Relaxed structures from a DFT study of the Si-terminated fluorite NiSi2(111) / 8 O atoms per nm² / Si-terminated fluorite NiSi2(111) junction

They can include metastable forms and reference structures, such as a clean host or a free molecule. Learned potentials proposed many of the starting structures, and made any amorphous part.

The stack (Ni40O5Si80), relaxed in r2SCAN under constraints:
125
Lattice="6.5966 0 0 -3.2983 9.5214 0 0 0 39" pbc="T T F"
Si 2.199 0 6.5
Si 5.497 1.904 6.5
Si 2.199 3.809 6.5
Si -1.099 5.713 6.5
Si 2.199 7.617 6.5
Ni 0 0 7.277
Ni 3.298 1.904 7.277
Ni 0 3.809 7.277
Ni 3.298 5.713 7.277
Ni 0 7.617 7.277
Si 4.398 0 8.055
Si 1.099 1.904 8.055
Si 4.398 3.809 8.055
Si 1.099 5.713 8.055
Si -2.199 7.617 8.055
Si 0 0 9.61
Si 3.298 1.904 9.61
Si 0 3.809 9.61
Si 3.298 5.713 9.61
Si 0 7.617 9.61
Ni 4.398 0 10.387
Ni 1.099 1.904 10.387
Ni 4.398 3.809 10.387
Ni 1.099 5.713 10.387
Ni -2.199 7.617 10.387
Si 2.199 0 11.165
Si 5.497 1.904 11.165
Si 2.199 3.809 11.165
Si -1.099 5.713 11.165
Si 2.199 7.617 11.165
Si 4.403 0 12.746
Si 1.104 1.904 12.746
Si 4.403 3.808 12.746
Si 1.104 5.713 12.746
Si -2.194 7.617 12.746
Ni 2.204 -0.001 13.454
Ni 5.503 1.904 13.454
Ni 2.204 3.808 13.454
Ni -1.094 5.712 13.454
Ni 2.204 7.616 13.454
Si 3.306 1.903 14.258
Si 0.007 3.807 14.258
Si 3.306 5.712 14.258
Si 0.007 7.616 14.258
Si -3.291 9.52 14.258
Si 2.212 0.001 15.94
Si 5.511 1.905 15.94
Si 2.212 3.809 15.94
Si -1.086 5.714 15.94
Si 2.212 7.618 15.94
Ni 0.013 0.001 16.478
Ni 3.312 1.905 16.478
Ni 0.013 3.809 16.478
Ni 3.312 5.714 16.478
Ni 0.013 7.618 16.478
Si 4.41 0.001 17.389
Si 1.112 1.905 17.389
Si 4.41 3.809 17.389
Si 1.112 5.713 17.389
Si -2.186 7.618 17.389
O 4.409 0.002 19.024
O 1.111 1.906 19.024
O 4.409 3.81 19.024
O 1.111 5.714 19.024
O -2.188 7.619 19.024
Si 4.411 0.001 20.659
Si 1.112 1.905 20.659
Si 4.411 3.809 20.659
Si 1.112 5.714 20.659
Si -2.186 7.618 20.659
Ni 0.013 0.001 21.57
Ni 3.312 1.905 21.57
Ni 0.013 3.809 21.57
Ni 3.312 5.714 21.57
Ni 0.013 7.618 21.57
Si 2.213 0.001 22.108
Si 5.511 1.905 22.108
Si 2.213 3.809 22.108
Si -1.086 5.714 22.108
Si 2.213 7.618 22.108
Si 0.008 0 23.791
Si 3.307 1.904 23.791
Si 0.008 3.808 23.791
Si 3.307 5.713 23.791
Si 0.008 7.617 23.791
Ni 2.205 0 24.594
Ni 5.504 1.904 24.594
Ni 2.205 3.809 24.594
Ni -1.093 5.713 24.594
Ni 2.205 7.617 24.594
Si 4.404 0.001 25.303
Si 1.105 1.905 25.303
Si 4.404 3.809 25.303
Si 1.105 5.713 25.303
Si -2.193 7.618 25.303
Si 2.2 0.001 26.884
Si 5.498 1.905 26.884
Si 2.2 3.81 26.884
Si -1.098 5.714 26.884
Si 2.2 7.618 26.884
Ni 4.399 0.001 27.661
Ni 1.101 1.905 27.661
Ni 4.399 3.81 27.661
Ni 1.101 5.714 27.661
Ni -2.198 7.618 27.661
Si 0.001 0.001 28.439
Si 3.3 1.905 28.439
Si 0.001 3.81 28.439
Si 3.3 5.714 28.439
Si 0.001 7.618 28.439
Si 4.399 0.001 29.994
Si 1.101 1.905 29.994
Si 4.399 3.81 29.994
Si 1.101 5.714 29.994
Si -2.198 7.618 29.994
Ni 0.001 0.001 30.771
Ni 3.3 1.905 30.771
Ni 0.001 3.81 30.771
Ni 3.3 5.714 30.771
Ni 0.001 7.618 30.771
Si 2.2 0.001 31.548
Si 5.498 1.905 31.548
Si 2.2 3.81 31.548
Si -1.098 5.714 31.548
Si 2.2 7.618 31.548

The stack (Ni40O5Si80), relaxed in r2SCAN under constraints:
125
Lattice="6.5966 0 0 -3.2983 9.5214 0 0 0 39" pbc="T T F"
Si 2.199 0 6.5
Si 5.497 1.904 6.5
Si 2.199 3.809 6.5
Si -1.099 5.713 6.5
Si 2.199 7.617 6.5
Ni 0 0 7.277
Ni 3.298 1.904 7.277
Ni 0 3.809 7.277
Ni 3.298 5.713 7.277
Ni 0 7.617 7.277
Si 4.398 0 8.055
Si 1.099 1.904 8.055
Si 4.398 3.809 8.055
Si 1.099 5.713 8.055
Si -2.199 7.617 8.055
Si 0 0 9.61
Si 3.298 1.904 9.61
Si 0 3.809 9.61
Si 3.298 5.713 9.61
Si 0 7.617 9.61
Ni 4.398 0 10.387
Ni 1.099 1.904 10.387
Ni 4.398 3.809 10.387
Ni 1.099 5.713 10.387
Ni -2.199 7.617 10.387
Si 2.199 0 11.165
Si 5.497 1.904 11.165
Si 2.199 3.809 11.165
Si -1.099 5.713 11.165
Si 2.199 7.617 11.165
Si 4.402 0 12.745
Si 1.104 1.904 12.745
Si 4.402 3.808 12.745
Si 1.104 5.712 12.745
Si -2.195 7.617 12.745
Ni 2.204 -0.001 13.455
Ni 5.502 1.903 13.455
Ni 2.204 3.808 13.455
Ni -1.095 5.712 13.455
Ni 2.204 7.616 13.455
Si 3.305 1.903 14.257
Si 0.007 3.807 14.257
Si 3.305 5.712 14.257
Si 0.007 7.616 14.257
Si -3.292 9.52 14.257
Si 2.209 0.001 15.939
Si 5.508 1.905 15.939
Si 2.209 3.809 15.939
Si -1.089 5.714 15.939
Si 2.209 7.618 15.939
Ni 0.01 0 16.478
Ni 3.308 1.905 16.478
Ni 0.01 3.809 16.478
Ni 3.308 5.713 16.478
Ni 0.01 7.618 16.478
Si 4.407 0 17.384
Si 1.109 1.905 17.384
Si 4.407 3.809 17.384
Si 1.109 5.713 17.384
Si -2.189 7.617 17.384
O 4.406 0 19.019
O 1.108 1.904 19.019
O 4.406 3.808 19.019
O 1.108 5.713 19.019
O -2.191 7.617 19.019
Si 4.404 0 20.654
Si 1.106 1.904 20.654
Si 4.404 3.808 20.654
Si 1.106 5.712 20.654
Si -2.192 7.617 20.654
Ni 2.205 -0.001 21.56
Ni 5.503 1.904 21.56
Ni 2.205 3.808 21.56
Ni -1.093 5.712 21.56
Ni 2.205 7.617 21.56
Si 0.006 -0.001 22.099
Si 3.304 1.903 22.099
Si 0.006 3.808 22.099
Si 3.304 5.712 22.099
Si 0.006 7.616 22.099
Si 2.208 0 23.782
Si 5.506 1.905 23.782
Si 2.208 3.809 23.782
Si -1.09 5.713 23.782
Si 2.208 7.617 23.782
Ni 0.011 0 24.583
Ni 3.309 1.904 24.583
Ni 0.011 3.809 24.583
Ni 3.309 5.713 24.583
Ni 0.011 7.617 24.583
Si 4.409 0 25.293
Si 1.111 1.904 25.293
Si 4.409 3.808 25.293
Si 1.111 5.712 25.293
Si -2.187 7.617 25.293
Si 3.314 1.903 26.874
Si 0.015 3.807 26.874
Si 3.314 5.712 26.874
Si 0.015 7.616 26.874
Si -3.283 9.52 26.874
Ni 1.115 1.903 27.652
Ni 4.413 3.807 27.652
Ni 1.115 5.712 27.652
Ni -2.184 7.616 27.652
Ni 1.115 9.52 27.652
Si 5.513 1.903 28.429
Si 2.214 3.807 28.429
Si -1.084 5.712 28.429
Si 2.214 7.616 28.429
Si -1.084 9.52 28.429
Si 1.115 1.903 29.984
Si 4.413 3.807 29.984
Si 1.115 5.712 29.984
Si -2.184 7.616 29.984
Si 1.115 9.52 29.984
Ni 5.513 1.903 30.761
Ni 2.214 3.807 30.761
Ni -1.084 5.712 30.761
Ni 2.214 7.616 30.761
Ni -1.084 9.52 30.761
Si 3.314 1.903 31.539
Si 0.015 3.807 31.539
Si 3.314 5.712 31.539
Si 0.015 7.616 31.539
Si -3.283 9.52 31.539

The stack (Ni40O5Si80), relaxed in r2SCAN under constraints:
125
Lattice="6.5966 0 0 -3.2983 9.5214 0 0 0 39" pbc="T T F"
Si 2.199 0 6.5
Si 5.497 1.904 6.5
Si 2.199 3.809 6.5
Si -1.099 5.713 6.5
Si 2.199 7.617 6.5
Ni 0 0 7.277
Ni 3.298 1.904 7.277
Ni 0 3.809 7.277
Ni 3.298 5.713 7.277
Ni 0 7.617 7.277
Si 4.398 0 8.055
Si 1.099 1.904 8.055
Si 4.398 3.809 8.055
Si 1.099 5.713 8.055
Si -2.199 7.617 8.055
Si 0 0 9.61
Si 3.298 1.904 9.61
Si 0 3.809 9.61
Si 3.298 5.713 9.61
Si 0 7.617 9.61
Ni 4.398 0 10.387
Ni 1.099 1.904 10.387
Ni 4.398 3.809 10.387
Ni 1.099 5.713 10.387
Ni -2.199 7.617 10.387
Si 2.199 0 11.165
Si 5.497 1.904 11.165
Si 2.199 3.809 11.165
Si -1.099 5.713 11.165
Si 2.199 7.617 11.165
Si 1.118 1.922 12.747
Si 4.404 3.822 12.741
Si 1.093 5.72 12.731
Si -2.205 7.612 12.727
Si 1.114 9.515 12.73
Ni -1.084 9.508 13.429
Ni 5.518 1.907 13.462
Ni 2.212 3.855 13.507
Ni -1.109 5.727 13.482
Ni 2.195 7.605 13.466
Si 3.304 1.909 14.19
Si -0.003 3.831 14.264
Si 0.015 7.609 14.308
Si -3.29 9.501 14.254
Si 3.306 5.748 14.395
Si 2.219 0.005 15.796
Si 5.522 1.875 15.903
Si -1.12 5.728 15.906
Si 2.178 7.598 15.897
Si 2.183 3.827 15.977
Ni 3.294 1.88 16.387
Ni -0.02 3.813 16.489
Ni -3.257 9.476 16.486
Ni -0.039 7.631 16.569
Ni 3.244 5.685 16.68
Si 4.414 0.007 17.307
Si 1.106 1.869 17.294
Si 4.392 3.712 17.286
Si 0.965 5.679 17.549
Si -1.942 8.095 17.777
O 3.874 6.695 18.387
O 4.413 0.152 18.929
O 1.083 1.902 18.922
O 4.349 3.588 18.906
O -1.708 8.513 19.437
Si 4.094 7.118 20.042
Si 1.021 5.66 20.245
Si 1.024 1.924 20.544
Si 4.341 3.756 20.522
Si 1.132 9.485 20.54
Ni 2.172 7.525 21.247
Ni -1.13 9.476 21.219
Ni 2.126 3.807 21.334
Ni -1.185 5.687 21.25
Ni 5.464 1.863 21.422
Si 3.231 1.864 21.838
Si -0.063 3.814 21.901
Si -0.039 7.529 21.909
Si 3.261 9.435 21.934
Si 3.223 5.645 21.985
Si -1.16 5.656 23.511
Si 2.133 7.533 23.505
Si -1.163 9.407 23.467
Si 5.449 1.821 23.615
Si 2.13 3.749 23.561
Ni 3.217 1.803 24.293
Ni -0.067 3.747 24.347
Ni -0.052 7.543 24.335
Ni 3.247 9.425 24.341
Ni 3.242 5.642 24.36
Si 1.037 1.824 25.067
Si 4.326 3.722 25.064
Si 1.042 5.644 25.079
Si -2.247 7.538 25.081
Si 1.04 9.44 25.07
Si 3.245 1.828 26.641
Si -0.053 3.732 26.641
Si 3.245 5.637 26.641
Si -0.053 7.541 26.641
Si 3.245 9.445 26.641
Ni 1.046 1.828 27.419
Ni 4.345 3.732 27.419
Ni 1.046 5.637 27.419
Ni -2.252 7.541 27.419
Ni 1.046 9.445 27.419
Si 5.444 1.828 28.196
Si 2.146 3.732 28.196
Si -1.152 5.637 28.196
Si 2.146 7.541 28.196
Si -1.152 9.445 28.196
Si 1.046 1.828 29.751
Si 4.345 3.732 29.751
Si 1.046 5.637 29.751
Si -2.252 7.541 29.751
Si 1.046 9.445 29.751
Ni 5.444 1.828 30.528
Ni 2.146 3.732 30.528
Ni -1.152 5.637 30.528
Ni 2.146 7.541 30.528
Ni -1.152 9.445 30.528
Si 3.245 1.828 31.306
Si -0.053 3.732 31.306
Si 3.245 5.637 31.306
Si -0.053 7.541 31.306
Si 3.245 9.445 31.306

The stack (Ni40O5Si80), relaxed in r2SCAN under constraints:
125
Lattice="6.5966 0 0 -3.2983 9.5214 0 0 0 39" pbc="T T F"
Si 2.199 0 6.5
Si 5.497 1.904 6.5
Si 2.199 3.809 6.5
Si -1.099 5.713 6.5
Si 2.199 7.617 6.5
Ni 0 0 7.277
Ni 3.298 1.904 7.277
Ni 0 3.809 7.277
Ni 3.298 5.713 7.277
Ni 0 7.617 7.277
Si 4.398 0 8.055
Si 1.099 1.904 8.055
Si 4.398 3.809 8.055
Si 1.099 5.713 8.055
Si -2.199 7.617 8.055
Si 0 0 9.61
Si 3.298 1.904 9.61
Si 0 3.809 9.61
Si 3.298 5.713 9.61
Si 0 7.617 9.61
Ni 4.398 0 10.387
Ni 1.099 1.904 10.387
Ni 4.398 3.809 10.387
Ni 1.099 5.713 10.387
Ni -2.199 7.617 10.387
Si 2.199 0 11.165
Si 5.497 1.904 11.165
Si 2.199 3.809 11.165
Si -1.099 5.713 11.165
Si 2.199 7.617 11.165
Si 4.383 0.001 12.737
Si 1.103 1.905 12.73
Si 4.407 3.815 12.739
Si 1.102 5.715 12.734
Si -2.201 7.612 12.729
Ni 5.509 1.901 13.453
Ni 2.205 3.815 13.465
Ni -1.097 5.716 13.484
Ni 2.201 7.625 13.455
Ni -1.134 9.512 13.484
Si 3.309 1.905 14.248
Si 0.009 3.805 14.26
Si 3.299 5.728 14.268
Si 0.017 7.615 14.295
Si 3.267 9.515 14.326
Si 5.54 1.92 15.863
Si 2.253 3.826 15.903
Si -1.023 5.732 15.939
Si 2.219 7.612 15.874
Si -1.103 9.515 15.861
Ni 3.352 1.868 16.471
Ni 0.063 3.839 16.486
Ni 3.337 5.715 16.495
Ni 0.065 7.659 16.549
Ni 0.053 0.009 16.582
Si 1.193 1.96 17.285
Si 4.442 3.788 17.285
Si -2.122 7.58 17.287
Si 1.156 5.725 17.544
Si 3.917 0.031 17.772
O 5.517 0.035 18.376
O 1.177 1.889 18.905
O 4.474 3.756 18.905
O -2.12 7.653 18.905
O 3.436 0.036 19.434
Si 5.035 0.034 20.039
Si 1.201 5.727 20.266
Si 1.161 1.962 20.526
Si 4.51 3.79 20.525
Si -2.117 7.582 20.523
Ni 2.304 0.01 21.228
Ni 5.6 1.868 21.339
Ni 2.293 3.839 21.324
Ni -0.981 5.714 21.315
Ni 2.292 7.659 21.261
Si 3.412 1.919 21.947
Si 0.103 3.825 21.909
Si 3.379 5.731 21.87
Si 0.137 7.611 21.935
Si -3.138 9.514 21.949
Si -0.942 5.732 23.542
Si 2.339 7.62 23.515
Si -0.911 9.52 23.485
Si 5.644 1.909 23.563
Si 2.347 3.808 23.551
Ni 0.152 3.818 24.346
Ni 3.453 5.72 24.325
Ni -3.105 9.516 24.326
Ni 3.444 1.905 24.357
Ni 0.156 7.628 24.354
Si 4.57 0.003 25.073
Si 1.254 1.908 25.08
Si 4.546 3.819 25.072
Si 1.256 5.719 25.076
Si -2.039 7.615 25.081
Si 0.158 0.006 26.646
Si 3.457 1.911 26.646
Si 0.158 3.815 26.646
Si 3.457 5.719 26.646
Si 0.158 7.623 26.646
Ni 4.556 0.006 27.423
Ni 1.258 1.911 27.423
Ni 4.556 3.815 27.423
Ni 1.258 5.719 27.423
Ni -2.041 7.623 27.423
Si 2.357 0.006 28.201
Si 5.656 1.911 28.201
Si 2.357 3.815 28.201
Si -0.941 5.719 28.201
Si 2.357 7.623 28.201
Si 4.556 0.006 29.755
Si 1.258 1.911 29.755
Si 4.556 3.815 29.755
Si 1.258 5.719 29.755
Si -2.041 7.623 29.755
Ni 2.357 0.006 30.533
Ni 5.656 1.911 30.533
Ni 2.357 3.815 30.533
Ni -0.941 5.719 30.533
Ni 2.357 7.623 30.533
Si 0.158 0.006 31.31
Si 3.457 1.911 31.31
Si 0.158 3.815 31.31
Si 3.457 5.719 31.31
Si 0.158 7.623 31.31

The stack (Ni40O5Si80), relaxed in r2SCAN under constraints:
125
Lattice="6.5966 0 0 -3.2983 9.5214 0 0 0 39" pbc="T T F"
Si 2.199 0 6.5
Si 5.497 1.904 6.5
Si 2.199 3.809 6.5
Si -1.099 5.713 6.5
Si 2.199 7.617 6.5
Ni 0 0 7.277
Ni 3.298 1.904 7.277
Ni 0 3.809 7.277
Ni 3.298 5.713 7.277
Ni 0 7.617 7.277
Si 4.398 0 8.055
Si 1.099 1.904 8.055
Si 4.398 3.809 8.055
Si 1.099 5.713 8.055
Si -2.199 7.617 8.055
Si 0 0 9.61
Si 3.298 1.904 9.61
Si 0 3.809 9.61
Si 3.298 5.713 9.61
Si 0 7.617 9.61
Ni 4.398 0 10.387
Ni 1.099 1.904 10.387
Ni 4.398 3.809 10.387
Ni 1.099 5.713 10.387
Ni -2.199 7.617 10.387
Si 2.199 0 11.165
Si 5.497 1.904 11.165
Si 2.199 3.809 11.165
Si -1.099 5.713 11.165
Si 2.199 7.617 11.165
Si 1.107 1.921 12.748
Si 4.397 3.816 12.74
Si 1.105 5.708 12.743
Si -2.192 7.615 12.732
Si 1.117 9.518 12.73
Ni 2.221 0.005 13.423
Ni 5.5 1.908 13.465
Ni 2.209 3.823 13.524
Ni -1.096 5.717 13.46
Ni 2.206 7.609 13.455
Si -3.282 9.512 14.239
Si 3.312 1.901 14.288
Si -0.013 3.817 14.269
Si 3.319 5.735 14.326
Si 0.012 7.606 14.267
Si 2.257 0.011 15.77
Si 5.506 1.868 15.918
Si -1.15 5.708 15.937
Si 2.225 7.579 15.915
Si 2.179 3.74 16.004
Ni 3.322 1.857 16.538
Ni -0.044 3.781 16.482
Ni -0.023 7.623 16.492
Ni -3.222 9.474 16.457
Ni 3.245 5.614 16.567
Si 1.075 1.844 17.344
Si 1.022 5.71 17.318
Si 1.228 9.452 17.364
Si 4.355 3.738 17.535
Si -1.836 8.246 17.84
O 0.754 2.061 18.933
O 0.917 5.584 18.935
O 4.013 7.196 18.888
O -1.147 9.289 18.93
O 1.402 9.383 19.029
Si 0.083 9.315 20.034
Si 4.104 3.63 20.352
Si 0.81 1.766 20.537
Si -2.516 7.35 20.546
Si 0.789 5.56 20.556
Ni 3.001 1.695 21.331
Ni -0.327 3.654 21.382
Ni 2.991 5.483 21.397
Ni -0.314 7.461 21.398
Ni 3.042 9.34 21.363
Si 5.175 1.725 21.95
Si 1.894 3.605 21.946
Si -1.418 5.528 21.976
Si 1.885 7.441 21.959
Si -1.427 9.345 22.053
Si 2.953 1.728 23.581
Si -0.365 3.617 23.601
Si 2.939 5.533 23.614
Si -0.352 7.431 23.623
Si 2.899 9.347 23.594
Ni 5.131 1.725 24.419
Ni 1.832 3.622 24.398
Ni -1.463 5.526 24.415
Ni 1.841 7.435 24.421
Ni -1.489 9.347 24.407
Si 0.73 1.729 25.144
Si 4.03 3.628 25.141
Si 0.739 5.524 25.136
Si -2.564 7.433 25.145
Si 0.728 9.341 25.135
Si 5.13 1.722 26.712
Si 1.832 3.626 26.712
Si -1.467 5.53 26.712
Si 1.832 7.435 26.712
Si -1.467 9.339 26.712
Ni 0.732 1.722 27.489
Ni 4.031 3.626 27.489
Ni 0.732 5.53 27.489
Ni -2.566 7.435 27.489
Ni 0.732 9.339 27.489
Si 2.931 1.722 28.266
Si -0.367 3.626 28.266
Si 2.931 5.53 28.266
Si -0.367 7.435 28.266
Si 2.931 9.339 28.266
Si 0.732 1.722 29.821
Si 4.031 3.626 29.821
Si 0.732 5.53 29.821
Si -2.566 7.435 29.821
Si 0.732 9.339 29.821
Ni 2.931 1.722 30.599
Ni -0.367 3.626 30.599
Ni 2.931 5.53 30.599
Ni -0.367 7.435 30.599
Ni 2.931 9.339 30.599
Si 5.13 1.722 31.376
Si 1.832 3.626 31.376
Si -1.467 5.53 31.376
Si 1.832 7.435 31.376
Si -1.467 9.339 31.376

The stack (Ni40O5Si80), relaxed in r2SCAN under constraints:
125
Lattice="6.5966 0 0 -3.2983 9.5214 0 0 0 39" pbc="T T F"
Si 2.199 0 6.5
Si 5.497 1.904 6.5
Si 2.199 3.809 6.5
Si -1.099 5.713 6.5
Si 2.199 7.617 6.5
Ni 0 0 7.277
Ni 3.298 1.904 7.277
Ni 0 3.809 7.277
Ni 3.298 5.713 7.277
Ni 0 7.617 7.277
Si 4.398 0 8.055
Si 1.099 1.904 8.055
Si 4.398 3.809 8.055
Si 1.099 5.713 8.055
Si -2.199 7.617 8.055
Si 0 0 9.61
Si 3.298 1.904 9.61
Si 0 3.809 9.61
Si 3.298 5.713 9.61
Si 0 7.617 9.61
Ni 4.398 0 10.387
Ni 1.099 1.904 10.387
Ni 4.398 3.809 10.387
Ni 1.099 5.713 10.387
Ni -2.199 7.617 10.387
Si 2.199 0 11.165
Si 5.497 1.904 11.165
Si 2.199 3.809 11.165
Si -1.099 5.713 11.165
Si 2.199 7.617 11.165
Si 4.401 0.001 12.743
Si 1.102 1.905 12.742
Si 4.403 3.809 12.732
Si 1.11 5.714 12.728
Si -2.196 7.631 12.74
Ni -1.088 5.72 13.425
Ni 2.206 0.014 13.509
Ni 5.501 1.905 13.464
Ni 2.203 3.814 13.457
Ni 2.203 7.614 13.472
Si 6.582 0.003 14.281
Si 3.313 1.932 14.266
Si 0.007 3.806 14.266
Si 3.315 5.704 14.27
Si 0.008 7.61 14.273
Si -1.079 5.716 15.777
Si 5.446 1.889 15.935
Si 2.215 3.783 15.919
Si 2.215 7.551 15.923
Si -1.145 9.424 15.976
Ni 3.22 1.81 16.475
Ni -0.034 3.797 16.489
Ni 3.365 5.67 16.51
Ni 0.003 7.543 16.508
Ni 3.26 9.465 16.507
Si 1.017 1.885 17.322
Si 1.063 9.448 17.317
Si 1.193 5.64 17.357
Si -2.23 7.589 17.502
Si 4.763 4.382 17.843
O 4.194 0.035 18.937
O 4.011 3.334 18.896
O -1.141 5.405 18.939
O 1.026 1.799 18.951
O 1.387 5.599 19.018
Si 0.082 5.504 20.04
Si -2.479 7.502 20.364
Si 0.822 1.768 20.569
Si 4.075 3.54 20.551
Si 0.804 9.36 20.555
Ni 3.059 5.552 21.317
Ni -0.307 7.411 21.327
Ni -0.304 3.667 21.412
Ni 3.012 9.36 21.378
Ni 2.991 1.701 21.494
Si 1.898 7.434 21.949
Si 5.209 1.732 21.969
Si 1.896 3.66 21.969
Si -1.405 9.311 21.959
Si -1.434 5.56 22.069
Si -0.341 3.647 23.636
Si 2.92 5.556 23.568
Si -0.331 7.447 23.579
Si 2.95 9.335 23.606
Si 2.942 1.741 23.685
Ni 5.152 1.728 24.422
Ni 1.852 3.656 24.435
Ni -1.477 5.556 24.421
Ni 1.844 7.447 24.422
Ni -1.453 9.339 24.418
Si 0.753 1.732 25.144
Si 0.749 9.348 25.149
Si 4.048 3.642 25.152
Si 0.739 5.553 25.151
Si -2.561 7.453 25.16
Si 5.141 1.739 26.723
Si 1.843 3.643 26.723
Si -1.455 5.547 26.723
Si 1.843 7.451 26.723
Si -1.455 9.356 26.723
Ni 0.744 1.739 27.5
Ni 4.042 3.643 27.5
Ni 0.744 5.547 27.5
Ni -2.555 7.451 27.5
Ni 0.744 9.356 27.5
Si 2.943 1.739 28.278
Si -0.356 3.643 28.278
Si 2.943 5.547 28.278
Si -0.356 7.451 28.278
Si 2.943 9.356 28.278
Si 0.744 1.739 29.833
Si 4.042 3.643 29.833
Si 0.744 5.547 29.833
Si -2.555 7.451 29.833
Si 0.744 9.356 29.833
Ni 2.943 1.739 30.61
Ni -0.356 3.643 30.61
Ni 2.943 5.547 30.61
Ni -0.356 7.451 30.61
Ni 2.943 9.356 30.61
Si 5.141 1.739 31.387
Si 1.843 3.643 31.387
Si -1.455 5.547 31.387
Si 1.843 7.451 31.387
Si -1.455 9.356 31.387

The stack (Ni40O5Si80), relaxed in r2SCAN under constraints:
125
Lattice="6.5966 0 0 -3.2983 9.5214 0 0 0 39" pbc="T T F"
Si 2.199 0 6.5
Si 5.497 1.904 6.5
Si 2.199 3.809 6.5
Si -1.099 5.713 6.5
Si 2.199 7.617 6.5
Ni 0 0 7.277
Ni 3.298 1.904 7.277
Ni 0 3.809 7.277
Ni 3.298 5.713 7.277
Ni 0 7.617 7.277
Si 4.398 0 8.055
Si 1.099 1.904 8.055
Si 4.398 3.809 8.055
Si 1.099 5.713 8.055
Si -2.199 7.617 8.055
Si 0 0 9.61
Si 3.298 1.904 9.61
Si 0 3.809 9.61
Si 3.298 5.713 9.61
Si 0 7.617 9.61
Ni 4.398 0 10.387
Ni 1.099 1.904 10.387
Ni 4.398 3.809 10.387
Ni 1.099 5.713 10.387
Ni -2.199 7.617 10.387
Si 2.199 0 11.165
Si 5.497 1.904 11.165
Si 2.199 3.809 11.165
Si -1.099 5.713 11.165
Si 2.199 7.617 11.165
Si 4.394 0.004 12.727
Si 1.091 1.909 12.733
Si 4.393 3.809 12.733
Si 1.108 5.719 12.74
Si -2.188 7.616 12.739
Ni 2.197 0.013 13.469
Ni 5.473 1.904 13.455
Ni 2.194 3.806 13.461
Ni -1.089 5.701 13.473
Ni 2.212 7.635 13.472
Si 3.3 5.705 14.226
Si 0.006 7.63 14.211
Si 0.018 0.023 14.303
Si 3.279 1.916 14.302
Si 0.018 3.795 14.308
Si 5.52 1.905 15.811
Si 2.243 0.04 15.922
Si 2.244 3.809 15.936
Si -1.028 5.693 15.922
Si 2.266 7.666 15.913
Ni 3.366 5.762 16.425
Ni 0.069 7.601 16.413
Ni 3.41 1.927 16.549
Ni 0.04 0.078 16.567
Ni 0.026 3.745 16.558
Si 1.177 5.707 17.304
Si -2.115 7.665 17.277
Si 4.468 3.881 17.373
Si 1.098 9.454 17.383
Si 0.217 1.851 18.079
O 1.591 2.216 18.928
O 1.36 5.86 18.919
O -1.857 7.713 18.885
O 4.513 4.19 18.983
O 5.731 1.556 19.405
Si 4.747 0.163 19.832
Si 1.537 6.14 20.518
Si -1.709 8.029 20.478
Si 1.72 2.36 20.573
Si 4.823 4.314 20.581
Ni 2.801 0.415 21.245
Ni 2.631 8.131 21.238
Ni -0.551 2.381 21.252
Ni -0.648 6.165 21.43
Ni 2.676 4.261 21.464
Si 0.539 0.432 21.927
Si 0.476 4.268 21.924
Si 3.735 6.215 21.923
Si 3.842 2.329 21.955
Si 0.488 8.038 21.992
Si 2.708 0.412 23.513
Si -0.604 2.3 23.507
Si 2.674 8.068 23.514
Si -0.615 6.142 23.634
Si 2.689 4.226 23.657
Ni 0.514 0.424 24.346
Ni 3.806 2.309 24.365
Ni 0.473 4.203 24.364
Ni 3.772 6.164 24.371
Ni 0.495 8.043 24.396
Si 4.91 0.419 25.107
Si 1.601 2.314 25.105
Si 4.879 4.234 25.102
Si 1.581 6.131 25.103
Si -1.705 8.051 25.11
Si 0.499 0.423 26.675
Si 3.797 2.327 26.675
Si 0.499 4.232 26.675
Si 3.797 6.136 26.675
Si 0.499 8.04 26.675
Ni 4.897 0.423 27.452
Ni 1.599 2.327 27.452
Ni 4.897 4.232 27.452
Ni 1.599 6.136 27.452
Ni -1.7 8.04 27.452
Si 2.698 0.423 28.229
Si -0.6 2.327 28.229
Si 2.698 4.232 28.229
Si -0.6 6.136 28.229
Si 2.698 8.04 28.229
Si 4.897 0.423 29.784
Si 1.599 2.327 29.784
Si 4.897 4.232 29.784
Si 1.599 6.136 29.784
Si -1.7 8.04 29.784
Ni 2.698 0.423 30.562
Ni -0.6 2.327 30.562
Ni 2.698 4.232 30.562
Ni -0.6 6.136 30.562
Ni 2.698 8.04 30.562
Si 0.499 0.423 31.339
Si 3.797 2.327 31.339
Si 0.499 4.232 31.339
Si 3.797 6.136 31.339
Si 0.499 8.04 31.339
